Relaxed surfaces of In3Ca2Na3Sr2O10 (C2/m)

Miller indices refer to the conventional cell with roughly a = 5.8 Å, b = 16.6 Å, c = 6.0 Å, beta = 110.0°. A slab's termination, or an adsorbate's site, needn't be the most stable one. Unless it was free, the lattice is the bulk crystal's, which may come from another functional.

A (151) slab (10 Ca, 15 In, 15 Na, 50 O and 10 Sr atoms), relaxed in r2SCAN:
100
Lattice="9.6665 0 0 2.119 11.8422 0 0 0 25.1618" pbc="T T F"
Sr 6.685 7.327 7.634
O 1.645 4.982 7.748
Ca 1.927 7.303 7.739
O 6.675 0.417 7.808
Na 1.999 2.57 7.785
O 8.997 2.723 7.841
Na 4.366 4.826 7.751
O 6.984 4.799 7.812
O 9.163 7.197 7.794
O 4.257 7.434 7.765
Ca 4.234 9.798 7.825
O 6.644 9.919 7.774
Sr 9.147 9.852 7.751
Na 9.444 0.382 7.938
In 9.201 4.887 7.949
O 2.33 0.248 8.023
O 4.666 2.453 8.018
In 6.882 2.555 8.01
O 1.897 9.711 7.971
In 4.502 0.243 8.053
Sr 2.001 4.896 10.145
O 9.175 4.99 10.131
O 1.875 7.46 10.113
In 2.12 0.203 10.24
O 4.373 0.326 10.208
O 2.244 2.426 10.239
Na 9.34 2.46 10.174
In 4.467 2.562 10.248
O 6.708 2.594 10.154
O 4.464 4.797 10.225
Ca 6.815 4.949 10.175
Sr 4.353 7.396 10.223
Ca 9.175 7.382 10.166
In 1.873 9.711 10.183
O 4.123 9.845 10.158
O 9.556 0.09 10.343
Na 6.99 0.188 10.252
O 6.817 7.304 10.259
O 9.303 9.697 10.273
Na 6.754 9.76 10.291
O 11.404 9.764 12.44
Na 4.607 0.058 12.531
O 1.985 0.17 12.456
O 4.484 2.577 12.468
O 6.835 5.079 12.536
O 9.057 7.45 12.523
O 7.205 0.004 12.639
In 9.433 0.132 12.582
O 9.427 2.375 12.626
Ca 2.12 2.499 12.564
Sr 6.96 2.474 12.556
Ca 4.475 4.955 12.598
Sr 9.302 4.98 12.606
In 6.828 7.321 12.58
Na 1.988 7.396 12.631
Na 4.357 9.648 12.581
In 9.19 9.648 12.581
O 2.111 4.877 12.694
O 4.61 7.283 12.705
O 6.977 9.532 12.722
O 6.706 7.363 14.819
Sr 2.242 0.058 14.939
O 9.445 0.15 14.902
O 2.131 2.657 14.937
In 2.128 4.892 14.913
O 4.352 5.027 14.922
In 4.475 7.25 14.922
Na 9.272 7.265 14.91
Na 1.96 9.535 14.871
O 9.078 9.599 14.889
Ca 7.087 0.071 14.996
O 7.087 2.464 15.031
Ca 9.447 2.505 14.987
Sr 4.594 2.558 15.017
O 9.553 4.859 15.008
Na 6.922 4.994 14.988
O 2.222 7.128 14.954
O 4.591 9.451 15.004
In 6.841 9.584 14.979
O 6.839 11.835 15.049
O 1.929 5.001 17.144
In 2.093 7.211 17.109
O 4.265 7.205 17.139
In 7.06 2.566 17.213
In 9.38 4.898 17.152
Na 6.818 7.072 17.224
O 6.817 9.585 17.191
O 7.265 4.731 17.321
Ca 4.48 9.498 17.337
O 2.338 0.019 17.397
Ca 4.668 0.151 17.423
O 7.099 0.256 17.368
O 4.95 2.472 17.414
Na 2.229 2.627 17.411
O 9.277 2.655 17.35
Na 4.596 4.884 17.377
O 9.587 7.036 17.354
O 2.071 9.377 17.388
Sr 9.234 9.444 17.411
Sr 9.577 0.126 17.528

A (10-1) slab (10 Ca, 15 In, 15 Na, 50 O and 10 Sr atoms), relaxed in r2SCAN:
100
Lattice="6.7644 0 0 0 16.5927 0 0 0 25.4222" pbc="T T F"
Sr 3.342 3.285 7.74
Sr 3.342 13.307 7.74
O 5.17 1.585 7.832
Na 3.365 6.769 7.826
O 5.383 8.296 7.769
Na 3.365 9.824 7.826
O 5.17 15.007 7.832
Ca 6.7 3.298 7.919
O 1.487 5.085 7.903
O 5.165 5.074 7.874
O 1.487 11.507 7.903
O 5.165 11.518 7.874
Ca 6.7 13.295 7.919
Na 3.351 0 7.974
In 6.735 6.656 8.02
In 6.735 9.936 8.02
In 6.618 0 8.072
O 1.499 1.568 8.061
O 1.5 8.296 8.119
O 1.499 15.025 8.061
O 0.09 0 10.225
O 3.17 3.243 10.239
O 0.032 3.251 10.249
O 0.029 6.719 10.216
O 0.029 9.874 10.216
O 0.032 13.342 10.249
O 3.17 13.35 10.239
Na 4.949 1.549 10.288
In 1.607 1.64 10.29
Ca 1.607 5.02 10.287
Sr 4.963 5.052 10.31
In 1.614 8.296 10.337
Na 4.983 8.296 10.328
Sr 4.963 11.541 10.31
Ca 1.607 11.573 10.287
In 1.607 14.952 10.29
Na 4.949 15.044 10.288
O 3.101 0 10.483
O 3.175 6.727 10.487
O 3.175 9.865 10.487
O 1.654 1.584 12.535
O 1.654 15.009 12.535
O 1.707 8.296 12.552
In 3.212 0 12.711
Na 6.594 0 12.711
Sr 6.594 3.234 12.711
Ca 3.212 3.275 12.711
O 1.655 5.033 12.657
In 3.212 6.663 12.711
Na 6.594 6.774 12.711
Na 6.594 9.819 12.711
In 3.212 9.929 12.711
O 1.655 11.56 12.657
Ca 3.212 13.318 12.711
Sr 6.594 13.358 12.711
O 4.769 5.033 12.765
O 4.769 11.56 12.765
O 4.77 1.584 12.887
O 4.717 8.296 12.87
O 4.77 15.009 12.887
O 3.323 0 14.939
O 3.25 6.727 14.936
O 3.25 9.865 14.936
Na 1.476 1.549 15.134
In 4.817 1.64 15.132
Ca 4.817 5.02 15.135
Sr 1.461 5.052 15.112
Na 1.441 8.296 15.094
In 4.81 8.296 15.085
Sr 1.461 11.541 15.112
Ca 4.817 11.573 15.135
Na 1.476 15.044 15.134
In 4.817 14.952 15.132
O 6.334 0 15.197
O 3.254 3.243 15.183
O 6.392 3.251 15.173
O 6.395 6.719 15.206
O 6.395 9.874 15.206
O 3.254 13.35 15.183
O 6.392 13.342 15.173
O 4.924 8.296 17.303
Na 3.073 0 17.448
In 6.57 0 17.35
O 4.925 1.568 17.362
In 6.454 6.656 17.402
In 6.454 9.936 17.402
O 4.925 15.025 17.362
Ca 6.488 3.298 17.503
O 1.259 5.074 17.549
O 4.937 5.085 17.52
O 1.259 11.518 17.549
O 4.937 11.507 17.52
Ca 6.488 13.295 17.503
O 1.254 1.585 17.59
Na 3.059 6.769 17.596
Na 3.059 9.824 17.596
O 1.254 15.007 17.59
Sr 3.083 3.285 17.682
O 1.041 8.296 17.653
Sr 3.083 13.307 17.682

A (131) slab (8 Ca, 12 In, 12 Na, 40 O and 8 Sr atoms), relaxed in r2SCAN:
80
Lattice="9.6665 0 0 -2.5952 9.723 0 0 0 26.6445" pbc="T T F"
Sr -0.38 7.65 7.54
Ca 4.578 7.658 7.633
O 6.864 7.672 7.725
O 2.117 7.56 7.774
Na 6.917 5.474 8.383
O 4.32 5.594 8.375
O -0.125 5.472 8.452
In 2.172 5.586 8.574
Na 4.625 3.394 8.989
O 1.929 3.522 9.005
In -0.207 3.448 9.21
O 7.22 3.363 9.239
O 9.232 1.376 9.535
Na 2.371 1.355 9.654
O 4.474 8.799 9.722
O 4.9 1.257 9.756
In 7.063 1.27 9.758
Ca 2.098 8.69 9.873
Sr 6.976 8.734 9.887
O -0.24 8.623 9.994
O 2.123 6.329 10.632
Ca -0.258 6.329 10.672
Sr 4.626 6.273 10.675
O 7.067 6.178 10.805
Na 2.274 3.911 11.327
O -0.371 4.039 11.274
O 4.836 3.9 11.402
In 7.06 4.033 11.368
O 6.948 1.821 11.846
Na -0.08 1.735 11.93
In 4.701 1.739 11.913
O 2.477 1.657 12.039
O 1.966 9.301 12.298
In -0.247 9.219 12.401
O -2.45 9.219 12.523
Na 4.63 9.29 12.516
O -0.237 7.063 12.908
Sr 2.228 6.966 13.004
Ca 7.075 6.951 13.004
O 4.707 6.914 13.123
O 7.078 4.572 13.522
Sr -0.109 4.519 13.64
Ca 4.71 4.534 13.64
O 2.356 4.422 13.736
Na 7.156 2.195 14.128
O 4.569 2.267 14.121
In 2.366 2.267 14.243
O 0.153 2.184 14.347
O 2.237 0.105 14.605
In 0.013 0.023 14.732
Na 4.794 0.028 14.714
O 4.837 9.665 14.798
O 6.95 7.586 15.242
In 4.726 7.452 15.276
Na -0.155 7.574 15.317
O 2.49 7.447 15.37
O 4.718 5.308 15.839
O -0.004 5.157 16.012
Ca 2.377 5.157 15.972
Sr 7.16 5.213 15.969
O 2.359 2.863 16.65
Ca 0.021 2.796 16.771
Sr 4.81 2.752 16.758
In 7.318 0.493 16.886
O 9.481 0.506 16.889
O 7.311 2.687 16.922
Na 2.344 0.408 16.99
O 5.149 0.386 17.109
In 2.326 8.037 17.434
O 4.566 8.122 17.406
O 0.19 7.963 17.64
Na 7.161 8.092 17.656
In -0.053 5.9 18.071
O 2.244 6.014 18.193
O 7.465 5.892 18.269
Na 4.868 6.012 18.262
O 4.922 3.814 18.92
O 0.002 3.926 18.871
Ca 7.208 3.828 19.012
Sr 2.499 3.836 19.105
